Relaxed structures from a DFT study of these cases:
- a Si dangling bond (backed by three N) with As in place of the Si near the interface of SiO2 on Si3N4
- a Si dangling bond (backed by three N) near the interface of SiO2 on Si3N4

They can include metastable forms and reference structures, such as a clean host or a free molecule. Learned potentials proposed many of the starting structures, and made any amorphous part.

A periodic cell (AsH10N81O75Si96), relaxed in r2SCAN:
263
Lattice="11.3 0 0 0 11.3 0 0.0291 0.0511 25.4063" pbc="T T T"
O 6.302 10.15 0.13
Si 6.871 8.63 0.233
N 1.795 6.475 0.33
Si 3.213 9.737 0.299
O 10.506 10.593 0.31
O 8.998 5.904 0.36
N 10.718 7.869 0.415
Si 9.63 2.257 0.674
O 4.992 5.932 0.781
N 4.186 8.371 0.805
O 11.084 2.95 0.923
N 1.673 9.272 0.864
Si 1.154 2.018 1.044
Si 6.124 4.808 1.073
N 3.775 11.153 1.08
N 8.302 3.104 1.279
Si 3.479 3.833 1.312
Si 5.509 10.92 1.274
Si 10.011 6.621 1.399
N 6.266 1.048 1.608
O 2.558 2.54 1.658
N 5.088 3.52 1.715
N 9.261 0.872 1.814
N 6.63 7.972 1.82
Si 10.62 11.13 1.873
N 11.206 5.51 1.989
Si 1.528 6.135 1.951
Si 7.775 1.602 2.066
N 0.677 0.885 2.206
N 2.718 4.965 2.326
N 7.11 5.29 2.421
Si 5.031 8.421 2.365
Si 1.304 9.194 2.563
Si 5.518 2.165 2.718
Si 8.037 3.9 2.791
N 10.981 9.773 2.843
N 5.207 10.06 2.792
Si 7.396 6.932 2.944
N 9.153 7.113 2.892
H 10.268 9.056 2.939
Si 3.756 11.024 2.877
N 1.478 7.544 3.064
N 7.077 2.555 3.405
Si 10.982 4.616 3.442
H 3.625 6.889 3.461
N 2.384 10.184 3.501
N 4.306 1.27 3.625
N 0.882 3.426 3.732
N 9.493 3.847 3.725
N 4.406 7.488 3.68
Si 0.709 1.695 3.821
Si 2.387 4.243 3.841
H 9.722 1.856 4.08
N 10.465 1.279 4.44
Si 9.66 6.719 4.53
N 11.164 5.995 4.632
N 6.828 7.381 4.576
N 2.421 5.669 4.725
Si 1.346 6.919 4.714
N 1.958 1.14 4.899
N 3.438 3.523 4.984
Si 3.525 1.86 5.101
N 8.442 5.55 5.11
Si 1.893 10.712 5.089
H 7.413 2.456 5.203
Si 5.245 7.208 5.152
Si 9.033 4.013 5.446
N 0.327 10.402 5.663
Si 10.282 0.304 5.772
N 9.269 7.775 5.844
Si 7.788 6.841 5.919
N 8.068 2.703 5.956
Si 3.313 4.985 5.954
N 4.873 5.662 6.016
N 1.853 7.698 6.204
N 3.075 10.139 6.229
N 8.918 10.678 6.27
H 10.869 4.979 6.352
H 5.555 10.671 6.414
N 10.187 4.286 6.638
N 5.066 8.272 6.552
N 4.177 1.53 6.681
Si 3.354 8.519 6.791
Si 9.295 9.079 6.891
Si 4.283 11.126 6.965
N 10.741 0.848 7.305
N 2.284 5.163 7.366
Si 5.795 5.268 7.432
N 7.007 6.55 7.397
Si 0.361 10.633 7.37
Si 7.473 2.484 7.548
N 6.067 3.539 7.648
Si 1.827 6.788 7.733
N 7.698 9.157 7.748
Si 7.984 10.893 7.748
N 6.8 0.865 7.917
Si 6.33 8.132 7.854
N 10.761 9.281 7.945
N 1.634 0.196 8.149
Si 4.679 2.544 8.086
Si 10.258 3.791 8.232
N 0.592 3.15 8.265
N 3.163 7.687 8.321
Si 0.535 1.487 8.406
N 8.933 2.71 8.504
Si 1.964 4.056 8.626
N 4.218 10.837 8.695
N 4.903 5.541 8.849
N 3.27 3.079 8.88
N 0.579 6.942 8.931
Si 5.665 0.366 9.237
N 8.883 11.166 9.19
Si 0.236 8.597 9.297
Si 4.294 7.014 9.441
Si 2.595 10.957 9.44
N 5.616 8.145 9.466
Si 9.409 1.464 9.593
N 10.213 4.864 9.573
H 5.273 4.981 9.61
N 5.104 1.856 9.713
N 1.686 9.538 9.88
N 11.092 1.27 9.972
H 9.41 4.737 10.172
N 1.714 4.822 10.159
Si 0.25 5.728 10.196
N 6.471 10.645 10.299
Si 3.572 2.295 10.421
N 2.418 0.988 10.674
Si 8.056 11.179 10.679
Si 5.864 9.139 10.846
N 10.895 8.689 10.89
N 8.44 1.581 10.989
N 3.854 6.501 11.035
Si 0.652 0.863 11.377
Si 2.92 5.025 11.355
Si 1.16 9.207 11.481
As 9.718 7.47 11.639
N 3.675 3.482 11.713
N 11.177 6.228 11.824
O 7.04 8.745 11.939
N 4.462 9.185 11.912
N 8.707 10.753 12.235
Si 3.756 7.647 12.319
N 0.941 10.678 12.285
N 2.029 8.02 12.416
Si 9.085 1.169 12.499
N 10.784 1.603 12.6
O 2.222 5.423 12.782
O 5.623 4.757 12.923
Si 1.131 6.621 12.934
Si 7.432 9.951 13.009
N 6.084 11.078 13.036
Si 4.542 3.555 13.252
N 9.648 8.153 13.343
Si 4.604 10.258 13.317
H 10.285 8.928 13.488
O 3.256 11.141 13.531
O 5.423 2.262 13.598
O 8.052 1.631 13.691
N 4.662 7.064 13.75
Si 1.694 10.755 13.809
Si 6.024 5.982 13.906
O 7.473 6.777 13.892
Si 6.511 1.155 13.968
Si 0.124 1.904 14.134
O 1.223 3.079 14.166
O 0.821 6.882 14.519
Si 8.429 7.966 14.532
O 0.905 0.572 14.636
O 3.619 3.766 14.617
O 1.511 9.432 14.689
N 7.572 9.459 14.657
N 4.845 9.558 14.901
O 10.279 2.232 15.206
Si 4.517 7.927 15.243
O 6.214 5.178 15.315
Si 2.261 3.299 15.408
O 6.384 0.541 15.482
Si 1.524 8.019 15.459
Si 6.282 10.199 15.64
O 3.047 7.626 15.827
O 9.127 7.793 15.977
O 2.441 1.88 16.232
O 5.636 7.413 16.329
O 1.526 4.364 16.444
Si 6.34 5.984 16.708
Si 10.252 2.013 16.801
O 10.503 5.793 16.816
O 0.816 8.235 16.886
O 8.757 1.561 17.143
Si 9.313 6.8 17.237
O 6.16 9.96 17.249
O 0.093 0.974 17.257
O 7.832 6.115 17.334
Si 1.7 0.904 17.357
Si 0.217 4.675 17.399
O 1.975 10.579 17.467
O 10.59 3.373 17.573
O 5.476 5.141 17.741
Si 1.22 9.262 18.091
O 4.692 2.797 18.355
Si 7.981 1.795 18.533
O 7.286 3.26 18.58
Si 5.839 10.776 18.62
O 6.842 0.709 18.7
O 2.267 1.581 18.721
Si 5.808 3.916 18.726
O 9.686 7.51 18.661
O 11.096 9.72 18.724
O 4.382 0.167 18.755
O 0.611 5.133 18.886
Si 3.834 1.652 19.119
O 2.097 8.412 19.189
Si 9.99 8.854 19.538
O 9.065 1.498 19.688
O 8.568 9.581 19.765
O 6.039 9.846 19.938
O 5.738 4.619 20.174
O 3.839 6.567 20.196
Si 0.745 4.986 20.49
Si 2.511 7.48 20.472
O 3.935 2.124 20.66
O 1.844 3.818 20.707
O 1.322 6.451 20.933
Si 7.381 9.848 20.853
O 10.621 8.752 21.042
Si 4.839 5.617 21.074
Si 8.978 0.998 21.226
O 10.658 4.557 21.274
Si 3.136 3.25 21.498
O 7.676 11.333 21.486
O 10.251 0.073 21.594
O 2.894 8.465 21.712
O 8.959 2.419 22.011
O 3.989 4.553 21.964
O 5.796 6.542 21.967
O 7.283 8.716 22.009
Si 10.848 9.968 22.125
Si 10.043 3.558 22.441
O 1.126 10.274 22.359
O 2.66 2.458 22.799
Si 6.814 7.407 22.868
O 11.282 2.677 22.973
Si 2.194 9.213 22.953
O 8.095 6.489 23.27
O 10.131 9.469 23.482
Si 1.401 2.932 23.663
O 9.334 4.33 23.684
O 1.444 4.616 23.732
O 1.276 8.15 23.775
O 3.673 6.55 23.989
O 3.225 9.833 24.053
Si 8.331 5.364 24.427
N 6.11 7.79 24.383
Si 2.535 5.505 24.561
H 9.533 1.822 24.71
O 1.496 1.872 24.889
O 6.916 4.77 25.007
Si 4.699 7.173 25.121
Si 9.961 9.273 25.072
O 3.354 4.24 25.169
O 8.442 8.89 25.338
Si 1.074 7.994 25.368

A periodic cell (AsH10N81O75Si96, charge -1, net moment 1 μB), relaxed in r2SCAN:
263
Lattice="11.3 0 0 0 11.3 0 0.0291 0.0511 25.4063" pbc="T T T"
O 6.313 10.147 0.126
Si 6.879 8.626 0.236
N 1.806 6.476 0.33
Si 3.223 9.737 0.297
O 10.509 10.593 0.313
O 9.001 5.914 0.364
N 10.728 7.867 0.416
Si 9.642 2.259 0.681
O 4.999 5.932 0.787
N 4.196 8.373 0.806
O 11.097 2.953 0.921
N 1.682 9.275 0.86
Si 1.163 2.016 1.048
Si 6.131 4.81 1.083
N 3.789 11.155 1.07
N 8.316 3.109 1.282
Si 3.488 3.832 1.31
Si 5.522 10.922 1.27
Si 10.021 6.621 1.407
N 6.28 1.051 1.6
O 2.571 2.536 1.65
N 5.098 3.52 1.713
N 9.272 0.874 1.818
N 6.64 7.97 1.821
Si 10.629 11.131 1.879
N 11.217 5.509 1.986
Si 1.539 6.137 1.954
Si 7.787 1.606 2.068
N 0.685 0.886 2.208
N 2.725 4.963 2.32
N 7.12 5.291 2.426
Si 5.043 8.423 2.37
Si 1.317 9.196 2.564
Si 5.53 2.165 2.715
Si 8.051 3.902 2.799
N 10.993 9.77 2.84
N 5.22 10.065 2.785
N 9.166 7.112 2.894
Si 3.768 11.028 2.872
Si 7.41 6.933 2.952
H 10.28 9.057 2.953
N 1.493 7.546 3.061
N 7.087 2.556 3.403
Si 10.998 4.617 3.444
H 3.641 6.897 3.477
N 2.396 10.19 3.49
N 4.319 1.272 3.613
N 0.897 3.426 3.726
N 9.509 3.848 3.724
N 4.426 7.494 3.686
Si 0.723 1.695 3.831
Si 2.402 4.245 3.841
H 9.737 1.856 4.112
N 10.484 1.274 4.454
Si 9.678 6.716 4.536
N 11.184 5.995 4.626
N 6.849 7.382 4.578
N 2.443 5.674 4.717
Si 1.366 6.922 4.718
N 1.981 1.142 4.888
N 3.458 3.527 4.974
Si 3.546 1.864 5.098
N 8.459 5.547 5.113
Si 1.916 10.714 5.091
H 7.441 2.443 5.22
Si 5.266 7.213 5.163
Si 9.057 4.011 5.454
N 0.355 10.403 5.663
Si 10.314 0.306 5.801
N 9.292 7.772 5.843
Si 7.81 6.843 5.925
N 8.11 2.688 5.958
Si 3.333 4.989 5.953
N 4.894 5.665 6.013
N 1.874 7.7 6.2
N 3.114 10.135 6.198
H 5.606 10.697 6.272
N 8.955 10.667 6.28
H 10.901 4.968 6.366
N 10.215 4.274 6.638
N 5.093 8.279 6.555
N 4.221 1.528 6.653
Si 3.379 8.524 6.793
Si 9.331 9.071 6.903
Si 4.356 11.114 6.903
N 10.774 0.833 7.333
N 2.298 5.159 7.353
Si 5.825 5.261 7.43
N 7.027 6.552 7.397
Si 0.395 10.624 7.379
Si 7.518 2.467 7.558
N 6.112 3.538 7.622
Si 1.844 6.783 7.731
N 7.732 9.149 7.758
Si 8.038 10.887 7.77
N 6.845 0.844 7.89
Si 6.355 8.135 7.868
N 10.797 9.266 7.937
N 1.668 0.174 8.145
Si 4.719 2.546 8.064
N 0.635 3.123 8.24
Si 10.299 3.754 8.231
N 3.187 7.675 8.309
Si 0.567 1.459 8.466
N 8.972 2.681 8.514
Si 1.993 4.039 8.615
N 4.294 10.788 8.61
N 4.929 5.535 8.843
N 3.322 3.092 8.863
N 0.593 6.937 8.919
Si 5.697 0.348 9.197
N 8.916 11.154 9.222
Si 0.277 8.598 9.302
Si 4.31 7.003 9.44
Si 2.668 10.928 9.414
N 5.629 8.134 9.472
N 10.232 4.853 9.551
H 5.269 4.953 9.601
Si 9.45 1.456 9.652
N 5.172 1.856 9.656
N 1.726 9.515 9.873
N 11.132 1.302 10.03
N 1.726 4.82 10.134
H 9.457 4.676 10.175
Si 0.261 5.722 10.176
N 6.471 10.634 10.293
Si 3.636 2.25 10.389
N 2.61 0.895 10.594
Si 8.048 11.176 10.691
N 10.905 8.708 10.879
Si 5.845 9.141 10.85
N 8.397 1.575 10.991
N 3.851 6.494 11.026
Si 2.919 5.006 11.338
Si 0.736 1.079 11.518
Si 1.157 9.272 11.481
As 9.721 7.492 11.608
N 3.684 3.47 11.684
N 11.17 6.233 11.796
N 4.433 9.182 11.908
O 6.998 8.733 11.958
Si 3.728 7.642 12.307
N 0.924 10.733 12.282
N 8.637 10.76 12.267
N 2.013 8.037 12.417
Si 8.976 1.186 12.545
N 10.597 1.63 12.691
O 2.211 5.429 12.756
O 5.597 4.721 12.95
Si 1.119 6.63 12.91
Si 7.37 9.951 13.02
N 6.017 11.065 13.053
Si 4.477 3.543 13.255
N 9.624 8.156 13.327
Si 4.541 10.248 13.322
H 10.236 8.952 13.466
O 3.215 11.139 13.585
O 7.917 1.657 13.714
O 5.297 2.227 13.65
N 4.638 7.046 13.745
Si 1.631 10.798 13.813
Si 5.996 5.964 13.906
O 7.45 6.755 13.887
Si 6.407 1.14 13.996
Si 0.034 1.936 14.147
O 1.118 3.135 14.22
O 0.783 6.883 14.495
Si 8.402 7.956 14.51
O 3.544 3.791 14.613
O 0.846 0.611 14.66
N 7.526 9.439 14.665
O 1.431 9.46 14.693
N 4.799 9.534 14.907
Si 4.469 7.907 15.232
O 10.235 2.275 15.28
O 6.189 5.177 15.328
Si 2.196 3.317 15.415
Si 1.472 8.035 15.428
O 6.31 0.513 15.51
Si 6.233 10.17 15.645
O 2.991 7.625 15.8
O 9.102 7.771 15.959
O 2.403 1.897 16.244
O 5.569 7.401 16.347
O 1.495 4.372 16.495
Si 6.297 5.986 16.716
O 10.447 5.766 16.84
Si 10.232 2.016 16.854
O 0.783 8.228 16.879
O 8.739 1.543 17.188
Si 9.272 6.799 17.233
O 0.065 0.964 17.3
O 6.134 9.935 17.265
Si 1.673 0.902 17.352
Si 0.181 4.671 17.434
O 7.783 6.136 17.355
O 1.957 10.575 17.462
O 10.577 3.359 17.666
O 5.445 5.129 17.751
Si 1.201 9.255 18.074
O 4.676 2.779 18.359
Si 7.953 1.783 18.561
O 7.262 3.25 18.601
Si 5.819 10.757 18.629
O 6.817 0.693 18.73
O 2.25 1.562 18.727
Si 5.783 3.905 18.73
O 9.651 7.521 18.654
O 11.085 9.718 18.726
O 4.363 0.148 18.775
O 0.577 5.172 18.911
Si 3.813 1.636 19.119
O 2.075 8.404 19.184
Si 9.974 8.857 19.533
O 9.031 1.5 19.726
O 8.559 9.597 19.775
O 6.024 9.833 19.955
O 5.715 4.609 20.18
O 3.829 6.57 20.197
Si 0.728 4.997 20.505
Si 2.499 7.483 20.468
O 3.916 2.123 20.66
O 1.824 3.82 20.71
Si 7.369 9.845 20.863
O 1.319 6.454 20.961
O 10.606 8.75 21.041
Si 4.824 5.616 21.075
Si 8.96 0.993 21.256
O 10.645 4.559 21.297
Si 3.119 3.252 21.494
O 7.66 11.323 21.518
O 10.238 0.07 21.612
O 2.892 8.473 21.704
O 8.95 2.412 22.048
O 3.968 4.556 21.965
O 5.79 6.534 21.97
O 7.284 8.704 22.012
Si 10.841 9.961 22.126
O 1.12 10.27 22.358
Si 10.039 3.553 22.46
O 2.655 2.458 22.799
Si 6.813 7.396 22.87
O 11.282 2.673 22.982
Si 2.194 9.213 22.95
O 8.093 6.475 23.268
O 10.135 9.459 23.487
Si 1.402 2.93 23.671
O 9.341 4.327 23.706
O 1.445 4.613 23.742
O 1.282 8.148 23.775
O 3.681 6.549 23.991
O 3.229 9.832 24.048
Si 8.334 5.364 24.439
N 6.116 7.785 24.386
Si 2.543 5.503 24.564
H 9.544 1.819 24.718
O 1.501 1.865 24.892
O 6.919 4.77 25.014
Si 4.704 7.171 25.127
Si 9.969 9.27 25.079
O 3.365 4.239 25.165
O 8.45 8.883 25.339
Si 1.083 7.994 25.369

A periodic cell (AsH10N81O75Si96, charge -1, net moment 1 μB), relaxed in r2SCAN:
263
Lattice="11.3 0 0 0 11.3 0 0.0291 0.0511 25.4063" pbc="T T T"
O 6.308 10.142 0.138
Si 6.875 8.622 0.247
N 1.8 6.468 0.343
Si 3.219 9.729 0.312
O 10.515 10.585 0.307
O 9.003 5.906 0.366
N 10.722 7.861 0.423
Si 9.637 2.253 0.676
O 5 5.924 0.787
N 4.193 8.365 0.817
O 11.094 2.942 0.918
N 1.679 9.265 0.875
Si 1.163 2.01 1.043
Si 6.132 4.802 1.084
N 3.783 11.146 1.088
N 8.314 3.104 1.286
Si 3.484 3.828 1.32
Si 5.516 10.914 1.283
Si 10.013 6.616 1.416
N 6.273 1.044 1.607
O 2.568 2.531 1.655
N 5.095 3.514 1.719
N 9.265 0.864 1.803
N 6.634 7.962 1.831
Si 10.628 11.125 1.874
N 11.208 5.502 1.999
Si 1.531 6.127 1.966
Si 7.782 1.6 2.067
N 0.689 0.874 2.2
N 2.72 4.955 2.333
N 7.117 5.284 2.43
Si 5.037 8.414 2.382
Si 1.313 9.187 2.578
Si 5.524 2.157 2.725
Si 8.048 3.895 2.804
N 10.988 9.766 2.84
N 5.217 10.056 2.799
N 9.156 7.111 2.903
Si 3.766 11.019 2.891
Si 7.4 6.925 2.964
H 10.274 9.055 2.961
N 1.484 7.536 3.075
N 7.083 2.549 3.402
Si 10.987 4.611 3.459
H 3.618 6.899 3.482
N 2.398 10.172 3.511
N 4.316 1.264 3.633
N 0.886 3.415 3.734
N 9.498 3.844 3.739
N 4.411 7.484 3.695
Si 0.718 1.681 3.827
Si 2.393 4.231 3.852
H 9.737 1.87 4.101
N 10.469 1.253 4.418
Si 9.663 6.721 4.549
N 11.167 5.993 4.639
N 6.826 7.376 4.588
N 2.424 5.657 4.733
Si 1.352 6.91 4.731
N 1.969 1.125 4.896
N 3.444 3.511 4.99
Si 3.533 1.848 5.123
N 8.444 5.553 5.115
Si 1.905 10.698 5.106
H 7.394 2.484 5.209
Si 5.243 7.203 5.177
Si 9.036 4.018 5.469
N 0.336 10.373 5.65
Si 10.291 0.284 5.762
Si 7.788 6.839 5.936
N 9.266 7.777 5.857
N 8.055 2.719 5.955
Si 3.311 4.97 5.972
N 4.868 5.657 6.033
N 1.858 7.682 6.217
N 3.077 10.131 6.256
N 8.913 10.674 6.252
H 10.87 4.989 6.385
H 5.55 10.661 6.436
N 5.067 8.268 6.571
N 4.177 1.52 6.696
N 10.187 4.294 6.659
Si 3.354 8.509 6.817
Si 9.29 9.087 6.905
Si 4.289 11.119 7.007
N 10.759 0.832 7.267
N 2.269 5.131 7.373
N 7.003 6.552 7.409
Si 0.37 10.631 7.364
Si 5.793 5.256 7.453
Si 7.48 2.487 7.56
N 6.062 3.532 7.655
Si 1.821 6.759 7.745
Si 7.999 10.94 7.743
N 7.702 9.18 7.763
N 6.792 0.877 7.912
Si 6.334 8.136 7.882
N 10.76 9.282 7.945
Si 4.689 2.524 8.118
N 1.615 0.191 8.177
N 0.574 3.115 8.293
Si 10.243 3.769 8.254
N 3.16 7.655 8.33
Si 0.464 1.45 8.457
N 8.938 2.677 8.473
Si 1.947 4.017 8.641
N 4.228 10.843 8.73
N 3.274 3.065 8.9
N 4.894 5.514 8.866
N 0.559 6.923 8.924
N 8.875 11.253 9.194
Si 5.729 0.353 9.29
Si 0.246 8.589 9.292
Si 4.286 6.984 9.458
N 5.607 8.102 9.488
Si 2.594 10.96 9.461
H 5.264 4.948 9.622
N 10.174 4.86 9.589
N 5.109 1.837 9.742
Si 9.267 1.553 9.773
N 1.699 9.517 9.885
N 11.026 1.226 10.001
N 1.698 4.814 10.162
Si 0.222 5.711 10.198
H 9.537 4.486 10.292
N 6.528 10.543 10.251
Si 3.57 2.274 10.442
Si 8.288 10.331 10.482
N 2.406 0.98 10.693
N 10.897 8.686 10.879
Si 5.82 9.126 10.856
N 8.493 2.115 11.094
N 3.832 6.493 11.051
Si 0.6 0.86 11.401
Si 2.895 5.015 11.364
Si 1.158 9.202 11.485
As 9.682 7.49 11.607
N 3.664 3.483 11.725
N 11.152 6.231 11.82
N 4.419 9.192 11.917
O 6.977 8.784 12.01
N 8.681 10.836 12.12
Si 3.726 7.647 12.328
N 0.933 10.663 12.296
Si 9.002 1.271 12.391
N 2.007 8.01 12.431
N 10.781 1.563 12.621
O 2.191 5.414 12.788
O 5.604 4.795 12.916
Si 1.099 6.615 12.935
Si 7.414 10.074 12.973
N 6.03 11.132 13.025
Si 4.532 3.587 13.255
N 9.637 8.205 13.309
Si 4.582 10.274 13.318
H 10.219 9.032 13.391
O 5.426 2.321 13.638
O 3.234 11.147 13.558
O 8.052 1.552 13.732
N 4.639 7.077 13.76
Si 1.671 10.753 13.821
Si 6.016 6.014 13.897
O 7.451 6.835 13.897
Si 6.492 1.187 13.972
Si 0.104 1.88 14.132
O 1.215 3.056 14.167
O 0.808 6.873 14.529
Si 8.413 8.042 14.495
O 3.6 3.802 14.622
N 7.585 9.552 14.629
O 0.893 0.559 14.678
O 1.505 9.427 14.701
N 4.846 9.567 14.902
O 10.28 2.251 15.219
Si 4.505 7.943 15.247
O 6.22 5.201 15.302
Si 2.246 3.308 15.396
O 6.327 0.576 15.491
Si 1.513 8.014 15.459
Si 6.279 10.236 15.623
O 3.038 7.636 15.842
O 9.101 7.834 15.951
O 2.449 1.899 16.239
O 5.619 7.426 16.341
O 1.495 4.364 16.44
Si 6.339 6.002 16.695
Si 10.245 2.031 16.804
O 10.491 5.825 16.803
O 0.808 8.239 16.895
O 8.758 1.552 17.158
Si 9.3 6.839 17.205
O 6.179 9.978 17.241
Si 1.7 0.922 17.35
O 0.094 1.013 17.288
O 7.828 6.143 17.327
Si 0.189 4.691 17.386
O 1.969 10.594 17.465
O 10.544 3.404 17.578
O 5.49 5.143 17.731
Si 1.219 9.276 18.084
O 4.706 2.802 18.356
Si 7.988 1.797 18.543
O 7.298 3.266 18.595
O 9.675 7.542 18.638
Si 5.848 10.781 18.611
O 6.844 0.718 18.728
O 2.277 1.585 18.721
Si 5.819 3.924 18.72
O 11.1 9.74 18.73
O 4.39 0.17 18.752
O 0.591 5.145 18.878
Si 3.843 1.656 19.111
O 2.095 8.43 19.193
Si 9.99 8.87 19.529
O 9.069 1.499 19.704
O 8.571 9.6 19.774
O 6.041 9.848 19.934
O 5.74 4.633 20.167
O 3.84 6.581 20.193
Si 0.739 4.992 20.476
Si 2.508 7.489 20.467
O 3.938 2.132 20.655
O 1.841 3.826 20.694
O 1.32 6.455 20.925
Si 7.377 9.854 20.855
O 10.618 8.754 21.038
Si 4.838 5.627 21.068
Si 8.976 0.998 21.238
O 10.658 4.559 21.274
Si 3.133 3.258 21.485
O 7.671 11.337 21.5
O 10.246 0.071 21.615
O 2.889 8.464 21.718
O 8.961 2.42 22.024
O 3.984 4.561 21.953
O 5.794 6.546 21.971
O 7.279 8.719 22.011
Si 10.843 9.96 22.131
Si 10.046 3.562 22.445
O 1.121 10.266 22.372
O 2.66 2.467 22.789
Si 6.813 7.409 22.874
O 11.287 2.683 22.975
Si 2.192 9.206 22.964
O 8.094 6.489 23.274
O 10.129 9.45 23.485
Si 1.408 2.936 23.664
O 9.341 4.337 23.686
O 1.45 4.619 23.738
O 1.279 8.142 23.788
O 3.678 6.548 24
O 3.226 9.825 24.063
Si 8.335 5.367 24.435
N 6.113 7.787 24.392
Si 2.541 5.503 24.574
H 9.536 1.829 24.708
O 1.508 1.871 24.885
O 6.922 4.767 25.013
Si 4.704 7.168 25.133
Si 9.966 9.263 25.08
O 3.359 4.236 25.175
O 8.446 8.883 25.347
Si 1.079 7.987 25.382
